Relaxed structures: Cmcm Pd3Te2(010) on Fm-3m KCl(100)

5 cells of Pd3Te2(010) on 8 of KCl(100), with [10-1] along [011]; the film is strained by +1.8% and −0.9% in the plane and −0.5% along its normal. The learned potential PET-MAD placed the film on the substrate, for up to three pairs of terminations. DFT then relaxed up to 6 Å on each side of the interface, with the rest of the substrate held and the rest of the film rigid, and the same atoms of each slab alone.

The interface (48 Cl, 48 K, 60 Pd and 40 Te atoms), relaxed in r2SCAN+rVV10:
196
Lattice="8.8252 0 0 0 17.6503 0 0 0 43.2" pbc="T T F"
Cl 4.41 0.002 7.11
Cl 8.823 0.002 7.11
K 2.205 2.208 7.135
K 6.618 2.208 7.135
Cl 4.41 4.414 7.11
Cl 8.823 4.414 7.11
K 2.205 6.621 7.135
K 6.618 6.621 7.135
Cl 4.41 8.827 7.11
Cl 8.823 8.827 7.11
K 2.205 11.033 7.135
K 6.618 11.033 7.135
Cl 4.41 13.239 7.11
Cl 8.823 13.239 7.11
K 2.205 15.446 7.135
K 6.618 15.446 7.135
K 0.007 0.005 10.227
K 4.42 0.005 10.227
Cl 2.209 2.209 10.228
Cl 6.621 2.209 10.228
K 0.007 4.418 10.227
K 4.42 4.418 10.227
Cl 2.209 6.622 10.228
Cl 6.621 6.622 10.228
K 0.007 8.83 10.227
K 4.42 8.83 10.227
Cl 2.209 11.035 10.228
Cl 6.621 11.035 10.228
K 0.007 13.243 10.227
K 4.42 13.243 10.227
Cl 2.209 15.447 10.228
Cl 6.621 15.447 10.228
Cl 0 0 13.352
Cl 4.413 0 13.352
K 2.206 2.206 13.352
K 6.619 2.206 13.352
Cl 0 4.413 13.352
Cl 4.413 4.413 13.352
K 2.206 6.619 13.352
K 6.619 6.619 13.352
Cl 0 8.825 13.352
Cl 4.413 8.825 13.352
K 2.206 11.031 13.352
K 6.619 11.031 13.352
Cl 0 13.238 13.352
Cl 4.413 13.238 13.352
K 2.206 15.444 13.352
K 6.619 15.444 13.352
K 0 0 16.472
K 4.413 0 16.472
Cl 2.206 2.206 16.472
Cl 6.619 2.206 16.472
K 0 4.413 16.472
K 4.413 4.413 16.472
Cl 2.206 6.619 16.472
Cl 6.619 6.619 16.472
K 0 8.825 16.472
K 4.413 8.825 16.472
Cl 2.206 11.031 16.472
Cl 6.619 11.031 16.472
K 0 13.238 16.472
K 4.413 13.238 16.472
Cl 2.206 15.444 16.472
Cl 6.619 15.444 16.472
K 2.216 2.212 19.537
K 6.627 11.021 19.537
Cl 4.428 13.261 19.549
K 6.632 2.193 19.574
Cl 4.436 4.436 19.58
Cl 8.821 4.425 19.57
K 2.206 6.603 19.61
K 6.634 6.632 19.616
Cl 0.02 8.808 19.571
Cl 4.403 8.8 19.592
K 2.207 11.042 19.574
Cl 8.82 13.252 19.632
K 2.201 15.429 19.632
K 6.642 15.456 19.628
Cl 0.022 17.636 19.633
Cl 4.414 17.624 19.56
Cl 2.24 2.257 22.534
Cl 6.605 10.985 22.535
K 4.401 0.056 22.63
Cl 6.629 2.196 22.619
Cl 2.203 11.057 22.619
K 4.455 13.184 22.608
K 8.805 4.343 22.673
K 4.434 4.396 22.686
K 0.046 8.895 22.672
K 4.414 8.851 22.711
K 0.084 0.057 22.819
Cl 2.178 6.573 22.81
Cl 6.7 6.655 22.819
K 8.768 13.187 22.825
Cl 6.628 15.532 22.84
Cl 2.25 15.35 22.855
Pd 1.396 5.955 25.311
Pd 7.618 7.173 25.31
Pd 2.384 14.307 25.393
Pd 6.64 16.486 25.401
Pd 8.449 2.426 25.673
Pd 0.587 10.712 25.653
Pd 4.925 12.986 25.741
Pd 4.111 0.146 25.77
Pd 5.932 3.684 25.757
Pd 3.094 9.451 25.818
Te 1.844 1.264 26.218
Te 3.633 4.805 26.199
Te 5.394 8.329 26.209
Te 7.191 11.866 26.216
Te 0.096 15.391 26.186
Te 6.313 1.221 26.443
Te 8.121 4.874 26.432
Te 0.895 8.259 26.427
Te 2.722 11.926 26.438
Te 4.513 15.387 26.49
Pd 8.524 0.092 27.485
Pd 4.021 2.423 27.521
Pd 1.503 3.696 27.485
Pd 5.814 5.983 27.497
Pd 3.208 7.14 27.503
Pd 7.529 9.44 27.484
Pd 5.019 10.721 27.525
Pd 0.503 13.036 27.486
Pd 6.809 14.302 27.499
Pd 2.216 16.475 27.501
Pd 6.276 1.263 29.101
Pd 8.068 4.834 29.091
Pd 0.961 8.299 29.09
Pd 2.759 11.876 29.098
Pd 4.513 15.39 29.122
Te 3.609 0.391 29.536
Te 0.118 2.181 29.529
Te 5.395 3.909 29.506
Te 1.895 5.69 29.53
Te 7.136 7.442 29.53
Te 3.636 9.226 29.509
Te 0.09 10.954 29.526
Te 5.422 12.742 29.538
Te 1.852 14.497 29.521
Te 7.175 16.286 29.521
Pd 2.755 3.045 29.987
Pd 4.514 6.565 29.981
Pd 6.276 10.086 29.989
Pd 8.05 13.625 29.981
Pd 0.978 17.157 29.982
Pd 7.571 0.618 31.582
Pd 4.989 1.927 31.582
Pd 0.511 4.148 31.582
Pd 6.754 5.457 31.582
Pd 2.276 7.678 31.582
Pd 8.519 8.987 31.582
Pd 4.041 11.208 31.582
Pd 1.459 12.517 31.582
Pd 5.806 14.738 31.582
Pd 3.224 16.047 31.582
Te 2.747 3.033 32.63
Te 4.512 6.563 32.63
Te 6.277 10.093 32.63
Te 8.042 13.623 32.63
Te 0.982 17.153 32.63
Te 7.16 3.038 32.743
Te 0.1 6.569 32.743
Te 1.865 10.098 32.743
Te 3.63 13.629 32.743
Te 5.394 17.159 32.743
Pd 3.182 0.611 33.817
Pd 0.537 1.931 33.818
Pd 4.947 4.141 33.817
Pd 2.302 5.461 33.818
Pd 6.713 7.671 33.817
Pd 4.067 8.991 33.818
Pd 8.477 11.201 33.817
Pd 5.832 12.521 33.818
Pd 1.417 14.731 33.817
Pd 7.597 16.051 33.818
Pd 7.157 3.033 35.372
Pd 0.097 6.563 35.372
Pd 1.862 10.093 35.372
Pd 3.627 13.623 35.372
Pd 5.392 17.154 35.372
Te 8.063 0.382 35.894
Te 4.494 2.163 35.893
Te 1.002 3.912 35.894
Te 6.259 5.693 35.893
Te 2.768 7.442 35.894
Te 8.024 9.223 35.893
Te 4.533 10.972 35.894
Te 0.964 12.753 35.893
Te 6.298 14.502 35.894
Te 2.729 16.284 35.893
Pd 1.863 1.271 36.105
Pd 3.628 4.801 36.105
Pd 5.393 8.331 36.105
Pd 7.158 11.861 36.105
Pd 0.098 15.391 36.105

The strained slab of Cmcm Pd3Te2(010) alone (60 Pd and 40 Te atoms), relaxed in r2SCAN+rVV10:
100
Lattice="8.8252 0 0 0 17.6503 0 0 0 24" pbc="T T F"
Pd 4.128 0.149 6.776
Pd 8.43 2.401 6.776
Pd 5.893 3.678 6.777
Pd 1.371 5.932 6.775
Pd 7.658 7.209 6.776
Pd 3.135 9.461 6.775
Pd 0.597 10.739 6.777
Pd 4.9 12.992 6.776
Pd 2.362 14.269 6.778
Pd 6.665 16.521 6.777
Te 1.866 1.274 7.3
Te 3.63 4.804 7.3
Te 5.396 8.334 7.3
Te 7.16 11.864 7.3
Te 0.101 15.394 7.301
Te 6.28 1.274 7.579
Te 8.044 4.806 7.578
Te 0.984 8.335 7.578
Te 2.749 11.865 7.578
Te 4.514 15.396 7.579
Pd 8.547 0.133 8.639
Pd 4.011 2.414 8.638
Pd 1.486 3.664 8.638
Pd 5.775 5.944 8.637
Pd 3.25 7.194 8.638
Pd 7.541 9.474 8.638
Pd 5.016 10.724 8.637
Pd 0.481 13.004 8.638
Pd 6.781 14.253 8.638
Pd 2.247 16.534 8.638
Pd 6.278 1.273 10.234
Pd 8.043 4.805 10.234
Pd 0.983 8.334 10.234
Pd 2.747 11.862 10.234
Pd 4.514 15.394 10.234
Te 3.611 0.381 10.642
Te 0.122 2.17 10.644
Te 5.376 3.911 10.643
Te 1.886 5.699 10.644
Te 7.141 7.441 10.643
Te 3.652 9.229 10.644
Te 0.08 10.971 10.643
Te 5.416 12.757 10.644
Te 1.846 14.501 10.643
Te 7.179 16.29 10.643
Pd 2.748 3.038 11.114
Pd 4.513 6.568 11.114
Pd 6.278 10.098 11.114
Pd 8.042 13.629 11.115
Pd 0.982 17.158 11.115
Pd 7.569 0.621 12.712
Pd 4.987 1.93 12.711
Pd 0.508 4.151 12.712
Pd 6.752 5.46 12.711
Pd 2.273 7.681 12.712
Pd 8.517 8.99 12.711
Pd 4.038 11.211 12.712
Pd 1.457 12.52 12.711
Pd 5.803 14.741 12.712
Pd 3.222 16.05 12.711
Te 2.745 3.036 13.76
Te 4.51 6.566 13.76
Te 6.275 10.096 13.76
Te 8.04 13.626 13.76
Te 0.98 17.156 13.76
Te 7.157 3.041 13.873
Te 0.097 6.571 13.873
Te 1.862 10.101 13.873
Te 3.627 13.631 13.873
Te 5.392 17.161 13.873
Pd 3.18 0.613 14.946
Pd 0.535 1.933 14.947
Pd 4.945 4.143 14.946
Pd 2.3 5.463 14.947
Pd 6.71 7.673 14.946
Pd 4.065 8.993 14.947
Pd 8.475 11.203 14.946
Pd 5.83 12.523 14.947
Pd 1.415 14.733 14.946
Pd 7.595 16.053 14.947
Pd 7.155 3.036 16.502
Pd 0.095 6.566 16.502
Pd 1.86 10.096 16.502
Pd 3.625 13.626 16.502
Pd 5.39 17.156 16.502
Te 8.06 0.384 17.023
Te 4.491 2.166 17.022
Te 1 3.914 17.023
Te 6.256 5.696 17.022
Te 2.765 7.444 17.023
Te 8.022 9.226 17.022
Te 4.53 10.974 17.023
Te 0.961 12.756 17.022
Te 6.295 14.505 17.023
Te 2.727 16.286 17.022
Pd 1.861 1.274 17.234
Pd 3.626 4.804 17.234
Pd 5.391 8.334 17.234
Pd 7.156 11.864 17.234
Pd 0.096 15.394 17.234

The interface (48 Cl, 48 K, 60 Pd and 40 Te atoms), relaxed in r2SCAN+rVV10:
196
Lattice="8.8252 0 0 0 17.6503 0 0 0 43.2" pbc="T T F"
Cl 4.41 0.002 6.987
Cl 8.823 0.002 6.987
K 2.205 2.208 7.013
K 6.618 2.208 7.013
Cl 4.41 4.414 6.987
Cl 8.823 4.414 6.987
K 2.205 6.621 7.013
K 6.618 6.621 7.013
Cl 4.41 8.827 6.987
Cl 8.823 8.827 6.987
K 2.205 11.033 7.013
K 6.618 11.033 7.013
Cl 4.41 13.239 6.987
Cl 8.823 13.239 6.987
K 2.205 15.446 7.013
K 6.618 15.446 7.013
K 0.007 0.005 10.105
K 4.42 0.005 10.105
Cl 2.209 2.209 10.105
Cl 6.621 2.209 10.105
K 0.007 4.418 10.105
K 4.42 4.418 10.105
Cl 2.209 6.622 10.105
Cl 6.621 6.622 10.105
K 0.007 8.83 10.105
K 4.42 8.83 10.105
Cl 2.209 11.035 10.105
Cl 6.621 11.035 10.105
K 0.007 13.243 10.105
K 4.42 13.243 10.105
Cl 2.209 15.447 10.105
Cl 6.621 15.447 10.105
Cl 0 0 13.229
Cl 4.413 0 13.229
K 2.206 2.206 13.229
K 6.619 2.206 13.229
Cl 0 4.413 13.229
Cl 4.413 4.413 13.229
K 2.206 6.619 13.229
K 6.619 6.619 13.229
Cl 0 8.825 13.229
Cl 4.413 8.825 13.229
K 2.206 11.031 13.229
K 6.619 11.031 13.229
Cl 0 13.238 13.229
Cl 4.413 13.238 13.229
K 2.206 15.444 13.229
K 6.619 15.444 13.229
K 0 0 16.349
K 4.413 0 16.349
Cl 2.206 2.206 16.349
Cl 6.619 2.206 16.349
K 0 4.413 16.349
K 4.413 4.413 16.349
Cl 2.206 6.619 16.349
Cl 6.619 6.619 16.349
K 0 8.825 16.349
K 4.413 8.825 16.349
Cl 2.206 11.031 16.349
Cl 6.619 11.031 16.349
K 0 13.238 16.349
K 4.413 13.238 16.349
Cl 2.206 15.444 16.349
Cl 6.619 15.444 16.349
Cl 4.431 0.003 19.434
K 2.216 2.205 19.448
K 6.63 6.63 19.449
K 6.634 11.04 19.45
Cl 4.419 13.238 19.44
K 2.201 15.448 19.431
K 6.648 15.441 19.439
Cl 0 0.019 19.5
K 6.622 2.19 19.523
Cl 4.438 4.399 19.499
Cl 8.814 4.394 19.478
K 2.216 6.611 19.456
Cl 0.033 8.849 19.482
Cl 4.408 8.844 19.476
K 2.227 11.053 19.521
Cl 0.024 13.222 19.511
Cl 2.231 2.215 22.5
Cl 6.644 6.552 22.495
Cl 2.203 6.716 22.514
Cl 6.644 11.043 22.504
K 4.515 13.32 22.521
Cl 2.23 15.403 22.463
Cl 6.634 15.494 22.482
K 4.358 17.59 22.507
K 0.054 4.41 22.586
K 4.355 4.449 22.646
K 4.51 8.808 22.59
K 8.796 8.848 22.597
K 8.797 13.283 22.707
K 0.092 17.606 22.677
Cl 6.579 2.034 22.92
Cl 2.354 11.19 22.923
Pd 6.429 1.37 25.409
Pd 2.749 11.775 25.41
Pd 8.136 4.8 25.8
Pd 1.09 8.343 25.762
Pd 4.615 15.402 25.753
Te 3.705 0.373 25.988
Te 0.254 2.187 25.973
Te 5.522 4.02 26.044
Te 1.93 5.625 26.011
Te 7.303 7.507 26.007
Te 3.7 9.147 26.04
Te 0.117 10.956 25.99
Te 5.52 12.787 25.97
Te 1.976 14.526 25.97
Te 7.258 16.276 25.969
Pd 2.868 3.026 26.465
Pd 4.611 6.581 26.518
Pd 6.342 10.109 26.463
Pd 8.146 13.653 26.45
Pd 1.074 17.136 26.452
Pd 7.651 0.634 27.846
Pd 4.079 11.283 27.841
Pd 5.148 1.895 27.86
Pd 1.577 12.54 27.861
Pd 0.707 4.155 28.098
Pd 6.842 5.534 28.101
Pd 2.372 7.625 28.08
Pd 8.529 9 28.076
Pd 5.961 14.724 28.072
Pd 3.272 16.081 28.075
Te 2.957 2.994 29.119
Te 6.274 10.164 29.113
Te 8.225 13.597 29.127
Te 1.003 17.215 29.123
Te 7.28 3.044 29.208
Te 4.608 6.585 29.167
Te 1.959 10.119 29.204
Te 3.732 13.65 29.202
Te 5.506 17.162 29.203
Te 0.2 6.581 29.257
Pd 3.224 0.581 30.281
Pd 0.738 1.994 30.281
Pd 5.038 4.204 30.31
Pd 2.442 5.414 30.261
Pd 6.787 7.748 30.259
Pd 4.195 8.961 30.315
Pd 8.498 11.163 30.276
Pd 6.01 12.576 30.282
Pd 1.506 14.816 30.275
Pd 7.729 15.996 30.277
Pd 7.266 3.053 31.878
Pd 0.205 6.583 31.878
Pd 1.971 10.113 31.878
Pd 3.736 13.643 31.878
Pd 5.501 17.173 31.878
Te 8.133 0.415 32.338
Te 4.637 2.159 32.336
Te 1.073 3.946 32.338
Te 6.402 5.689 32.336
Te 2.838 7.476 32.338
Te 8.167 9.219 32.336
Te 4.603 11.006 32.338
Te 1.107 12.749 32.336
Te 6.368 14.536 32.338
Te 2.872 16.279 32.336
Pd 1.97 1.292 32.753
Pd 3.735 4.822 32.753
Pd 5.5 8.352 32.753
Pd 7.265 11.882 32.753
Pd 0.205 15.412 32.753
Pd 4.237 0.148 34.333
Pd 8.518 2.417 34.335
Pd 6.002 3.679 34.333
Pd 1.458 5.947 34.335
Pd 7.767 7.208 34.333
Pd 3.223 9.477 34.335
Pd 0.707 10.739 34.333
Pd 4.988 13.007 34.335
Pd 2.472 14.269 34.333
Pd 6.753 16.537 34.335
Te 1.97 1.286 35.411
Te 3.735 4.816 35.411
Te 5.5 8.346 35.411
Te 7.265 11.876 35.411
Te 0.205 15.406 35.411
Te 6.38 1.28 35.698
Te 8.145 4.811 35.698
Te 1.085 8.341 35.698
Te 2.85 11.871 35.698
Te 4.615 15.401 35.698
Pd 8.643 0.155 36.217
Pd 4.122 2.416 36.217
Pd 1.583 3.685 36.217
Pd 5.887 5.946 36.217
Pd 3.348 7.215 36.217
Pd 7.652 9.476 36.217
Pd 5.113 10.745 36.217
Pd 0.592 13.006 36.217
Pd 6.878 14.275 36.217
Pd 2.357 16.536 36.217

The strained slab of Cmcm Pd3Te2(010) alone (60 Pd and 40 Te atoms), relaxed in r2SCAN+rVV10:
100
Lattice="8.8252 0 0 0 17.6503 0 0 0 24" pbc="T T F"
Te 5.105 12.087 6.581
Te 8.494 1.75 6.682
Te 1.933 13.714 6.66
Te 6.909 15.679 6.718
Te 3.735 17.198 6.66
Pd 1.057 8.221 6.83
Te 3.732 8.633 6.827
Te 5.591 3.708 6.932
Te 7.363 7.32 6.906
Te 8.68 10.743 6.905
Pd 2.523 11.053 6.894
Pd 4.376 14.62 6.913
Pd 6.108 0.623 6.99
Pd 8.149 4.359 6.98
Te 1.808 5.635 6.992
Pd 4.408 5.952 7.62
Pd 6.136 9.675 7.559
Pd 7.456 13.063 7.62
Pd 1.482 0.242 7.751
Pd 0.358 15.284 8.17
Pd 6.94 5.715 9.01
Pd 1.394 12.522 9.006
Pd 3.192 16.04 9.047
Pd 7.886 0.751 9.146
Pd 5.298 2.159 9.082
Pd 2.514 7.561 9.074
Pd 8.537 9.088 9.093
Pd 4.238 11.308 9.062
Pd 0.868 4.403 9.21
Pd 6.003 14.925 9.182
Te 2.944 2.977 9.944
Te 4.672 6.465 10.21
Te 2.003 10.122 10.233
Te 6.296 10.096 10.19
Te 8.096 13.628 10.169
Te 3.738 13.675 10.232
Te 1.138 17.208 10.238
Te 5.538 17.332 10.231
Te 7.419 3.241 10.28
Te 0.246 6.724 10.323
Pd 0.791 2.086 11.316
Pd 2.476 5.438 11.348
Pd 6.777 7.735 11.345
Pd 4.172 8.903 11.304
Pd 8.543 11.196 11.295
Pd 5.952 12.526 11.327
Pd 1.48 14.725 11.282
Pd 7.744 16.135 11.305
Pd 3.296 0.699 11.354
Pd 5 4.071 11.351
Pd 7.269 3.06 12.921
Pd 0.208 6.59 12.921
Pd 1.973 10.12 12.921
Pd 3.739 13.65 12.921
Pd 5.503 17.18 12.921
Te 8.136 0.423 13.381
Te 4.64 2.166 13.379
Te 1.076 3.953 13.381
Te 6.405 5.696 13.379
Te 2.841 7.483 13.381
Te 8.17 9.226 13.379
Te 4.606 11.013 13.381
Te 1.11 12.756 13.379
Te 6.371 14.543 13.381
Te 2.875 16.286 13.379
Pd 1.973 1.299 13.796
Pd 3.738 4.829 13.796
Pd 5.503 8.36 13.796
Pd 7.268 11.89 13.796
Pd 0.208 15.42 13.796
Pd 4.24 0.156 15.376
Pd 8.521 2.425 15.378
Pd 6.005 3.686 15.376
Pd 1.461 5.955 15.378
Pd 7.77 7.216 15.376
Pd 3.226 9.485 15.378
Pd 0.71 10.746 15.376
Pd 4.991 13.015 15.378
Pd 2.474 14.276 15.376
Pd 6.756 16.545 15.378
Te 1.973 1.293 16.454
Te 3.738 4.823 16.454
Te 5.503 8.354 16.454
Te 7.268 11.884 16.454
Te 0.208 15.414 16.454
Te 6.383 1.288 16.741
Te 8.148 4.818 16.741
Te 1.088 8.348 16.741
Te 2.853 11.878 16.741
Te 4.618 15.408 16.741
Pd 8.646 0.162 17.26
Pd 4.125 2.424 17.26
Pd 1.586 3.692 17.26
Pd 5.89 5.954 17.26
Pd 3.351 7.222 17.26
Pd 7.655 9.484 17.26
Pd 5.116 10.752 17.26
Pd 0.595 13.014 17.26
Pd 6.881 14.282 17.26
Pd 2.36 16.544 17.26

The interface (48 Cl, 48 K, 60 Pd and 40 Te atoms), relaxed in r2SCAN+rVV10:
196
Lattice="8.8252 0 0 0 17.6503 0 0 0 44.8" pbc="T T F"
Cl 4.41 0.002 6.623
Cl 8.823 0.002 6.623
K 2.205 2.208 6.649
K 6.618 2.208 6.649
Cl 4.41 4.414 6.623
Cl 8.823 4.414 6.623
K 2.205 6.621 6.649
K 6.618 6.621 6.649
Cl 4.41 8.827 6.623
Cl 8.823 8.827 6.623
K 2.205 11.033 6.649
K 6.618 11.033 6.649
Cl 4.41 13.239 6.623
Cl 8.823 13.239 6.623
K 2.205 15.446 6.649
K 6.618 15.446 6.649
K 0.007 0.005 9.741
K 4.42 0.005 9.741
Cl 2.209 2.209 9.742
Cl 6.621 2.209 9.742
K 0.007 4.418 9.741
K 4.42 4.418 9.741
Cl 2.209 6.622 9.742
Cl 6.621 6.622 9.742
K 0.007 8.83 9.741
K 4.42 8.83 9.741
Cl 2.209 11.035 9.742
Cl 6.621 11.035 9.742
K 0.007 13.243 9.741
K 4.42 13.243 9.741
Cl 2.209 15.447 9.742
Cl 6.621 15.447 9.742
Cl 0 0 12.866
Cl 4.413 0 12.866
K 2.206 2.206 12.866
K 6.619 2.206 12.866
Cl 0 4.413 12.866
Cl 4.413 4.413 12.866
K 2.206 6.619 12.866
K 6.619 6.619 12.866
Cl 0 8.825 12.866
Cl 4.413 8.825 12.866
K 2.206 11.031 12.866
K 6.619 11.031 12.866
Cl 0 13.238 12.866
Cl 4.413 13.238 12.866
K 2.206 15.444 12.866
K 6.619 15.444 12.866
K 0 0 15.986
K 4.413 0 15.986
Cl 2.206 2.206 15.986
Cl 6.619 2.206 15.986
K 0 4.413 15.986
K 4.413 4.413 15.986
Cl 2.206 6.619 15.986
Cl 6.619 6.619 15.986
K 0 8.825 15.986
K 4.413 8.825 15.986
Cl 2.206 11.031 15.986
Cl 6.619 11.031 15.986
K 0 13.238 15.986
K 4.413 13.238 15.986
Cl 2.206 15.444 15.986
Cl 6.619 15.444 15.986
Cl 4.417 0.009 19.143
K 2.206 2.209 19.086
K 6.627 2.203 19.132
Cl 4.421 4.42 19.058
Cl 8.822 4.41 19.136
K 2.193 6.616 19.109
K 6.635 6.63 19.108
Cl 0.005 8.836 19.135
Cl 4.407 8.826 19.058
K 2.202 11.043 19.131
K 6.622 11.038 19.087
Cl 0.001 13.25 19.117
Cl 4.411 13.239 19.143
K 6.612 15.447 19.134
K 2.216 15.451 19.133
Cl 0.002 17.647 19.119
K 4.467 4.414 22.1
K 4.351 8.826 22.1
K 8.815 0.003 22.228
Cl 2.233 2.249 22.166
Cl 2.206 6.613 22.22
Cl 6.612 6.628 22.221
Cl 6.587 10.992 22.167
K 0.007 13.239 22.224
K 4.429 0.008 22.299
Cl 6.638 2.202 22.267
K 8.824 4.426 22.293
K 8.82 8.816 22.291
Cl 2.182 11.04 22.264
K 4.393 13.232 22.297
Cl 6.608 15.421 22.261
Cl 2.215 15.471 22.259
Te 1.78 1.318 25.469
Te 3.492 4.886 25.469
Te 5.347 8.389 25.468
Te 7.054 11.957 25.469
Te 0.005 15.46 25.471
Pd 8.457 0.203 26.702
Pd 3.913 2.498 26.696
Pd 1.389 3.713 26.705
Pd 5.666 5.998 26.71
Pd 3.176 7.276 26.711
Pd 7.453 9.562 26.702
Pd 4.927 10.773 26.699
Pd 0.382 13.067 26.701
Pd 6.694 14.339 26.714
Pd 2.145 16.583 26.71
Pd 6.177 1.325 28.183
Pd 7.942 4.866 28.184
Pd 0.878 8.38 28.184
Pd 2.646 11.921 28.185
Pd 4.413 15.448 28.194
Te 3.619 0.402 28.463
Te 8.736 2.268 28.469
Te 5.382 3.928 28.463
Te 1.681 5.789 28.486
Te 7.146 7.469 28.484
Te 3.446 9.328 28.466
Te 0.094 10.99 28.468
Te 5.21 12.853 28.466
Te 1.854 14.515 28.491
Te 6.979 16.393 28.496
Pd 2.655 3.099 29.124
Pd 4.404 6.598 29.131
Pd 6.163 10.123 29.124
Pd 7.94 13.664 29.122
Pd 0.884 17.222 29.121
Pd 7.47 0.741 30.73
Pd 4.931 2.03 30.724
Pd 0.414 4.278 30.724
Pd 6.7 5.568 30.725
Pd 2.174 7.804 30.728
Pd 8.457 9.089 30.723
Pd 3.942 11.339 30.729
Pd 1.401 12.625 30.728
Pd 5.709 14.867 30.727
Pd 3.162 16.151 30.723
Te 2.669 3.15 31.709
Te 4.434 6.68 31.709
Te 6.199 10.21 31.709
Te 7.964 13.74 31.709
Te 0.904 17.27 31.709
Te 7.08 3.15 31.884
Te 0.02 6.68 31.884
Te 1.785 10.21 31.884
Te 3.55 13.74 31.884
Te 5.316 17.27 31.884
Pd 3.076 0.744 32.879
Pd 0.496 2.029 32.878
Pd 4.841 4.274 32.879
Pd 2.261 5.559 32.878
Pd 6.606 7.804 32.879
Pd 4.026 9.089 32.878
Pd 8.371 11.335 32.879
Pd 5.791 12.619 32.878
Pd 1.311 14.865 32.879
Pd 7.556 16.149 32.878
Pd 7.077 3.142 34.456
Pd 0.017 6.672 34.456
Pd 1.782 10.202 34.456
Pd 3.547 13.732 34.456
Pd 5.312 17.262 34.456
Te 8.04 0.445 35.119
Te 4.352 2.294 35.116
Te 0.98 3.975 35.119
Te 6.117 5.824 35.116
Te 2.745 7.505 35.119
Te 7.882 9.354 35.116
Te 4.51 11.035 35.119
Te 0.822 12.885 35.116
Te 6.276 14.566 35.119
Te 2.587 16.415 35.116
Pd 1.781 1.371 35.358
Pd 3.546 4.901 35.358
Pd 5.311 8.431 35.358
Pd 7.076 11.962 35.358
Pd 0.016 15.492 35.358
Pd 4.079 0.226 36.846
Pd 8.308 2.517 36.845
Pd 5.844 3.756 36.846
Pd 1.248 6.047 36.845
Pd 7.609 7.286 36.846
Pd 3.012 9.577 36.845
Pd 0.549 10.816 36.846
Pd 4.778 13.107 36.845
Pd 2.314 14.346 36.846
Pd 6.543 16.637 36.845
Te 6.194 1.372 38.161
Te 7.959 4.902 38.161
Te 0.899 8.432 38.161
Te 2.664 11.962 38.161
Te 4.429 15.492 38.161

The strained slab of Cmcm Pd3Te2(010) alone (60 Pd and 40 Te atoms), relaxed in r2SCAN+rVV10:
100
Lattice="8.8252 0 0 0 17.6503 0 0 0 25.92" pbc="T T F"
Te 1.748 1.292 6.61
Te 3.511 4.823 6.611
Te 5.276 8.353 6.612
Te 7.043 11.88 6.611
Te 8.81 15.41 6.61
Pd 8.442 0.145 7.874
Pd 3.884 2.438 7.87
Pd 1.381 3.675 7.874
Pd 5.648 5.965 7.87
Pd 3.147 7.207 7.876
Pd 7.413 9.493 7.871
Pd 4.913 10.739 7.877
Pd 0.352 13.025 7.873
Pd 6.677 14.269 7.873
Pd 2.119 16.558 7.872
Pd 6.147 1.269 9.358
Pd 7.913 4.795 9.358
Pd 0.855 8.327 9.36
Pd 2.619 11.859 9.36
Pd 4.381 15.391 9.357
Te 3.59 0.349 9.634
Te 8.717 2.205 9.638
Te 5.356 3.877 9.634
Te 1.657 5.736 9.637
Te 7.123 7.403 9.632
Te 3.425 9.269 9.641
Te 0.061 10.934 9.634
Te 5.189 12.803 9.637
Te 1.825 14.466 9.634
Te 6.95 16.328 9.635
Pd 2.619 3.022 10.295
Pd 4.386 6.557 10.296
Pd 6.151 10.083 10.296
Pd 7.911 13.611 10.296
Pd 0.847 17.129 10.296
Pd 7.472 0.742 11.898
Pd 4.928 2.026 11.896
Pd 0.41 4.27 11.9
Pd 6.693 5.555 11.895
Pd 2.175 7.8 11.901
Pd 8.459 9.087 11.895
Pd 3.938 11.326 11.9
Pd 1.398 12.618 11.895
Pd 5.704 14.858 11.896
Pd 3.164 16.148 11.896
Te 2.666 3.14 12.876
Te 4.431 6.67 12.876
Te 6.196 10.2 12.876
Te 7.961 13.73 12.876
Te 0.9 17.261 12.876
Te 7.077 3.14 13.05
Te 0.017 6.67 13.05
Te 1.782 10.2 13.05
Te 3.547 13.73 13.05
Te 5.312 17.261 13.05
Pd 3.072 0.734 14.046
Pd 0.492 2.019 14.045
Pd 4.838 4.264 14.046
Pd 2.257 5.549 14.045
Pd 6.603 7.795 14.046
Pd 4.022 9.079 14.045
Pd 8.368 11.325 14.046
Pd 5.787 12.609 14.045
Pd 1.307 14.855 14.046
Pd 7.552 16.139 14.045
Pd 7.073 3.132 15.623
Pd 0.013 6.662 15.623
Pd 1.778 10.192 15.623
Pd 3.543 13.722 15.623
Pd 5.308 17.252 15.623
Te 8.037 0.435 16.286
Te 4.348 2.284 16.283
Te 0.977 3.965 16.286
Te 6.113 5.815 16.283
Te 2.742 7.495 16.286
Te 7.878 9.345 16.283
Te 4.507 11.026 16.286
Te 0.818 12.875 16.283
Te 6.272 14.556 16.286
Te 2.583 16.405 16.283
Pd 1.777 1.361 16.525
Pd 3.542 4.891 16.525
Pd 5.307 8.422 16.525
Pd 7.072 11.952 16.525
Pd 0.012 15.482 16.525
Pd 4.075 0.216 18.013
Pd 8.304 2.507 18.012
Pd 5.84 3.746 18.013
Pd 1.244 6.037 18.012
Pd 7.605 7.276 18.013
Pd 3.009 9.567 18.012
Pd 0.545 10.806 18.013
Pd 4.774 13.097 18.012
Pd 2.31 14.336 18.013
Pd 6.539 16.627 18.012
Te 6.19 1.362 19.328
Te 7.955 4.892 19.328
Te 0.895 8.422 19.328
Te 2.66 11.953 19.328
Te 4.425 15.483 19.328
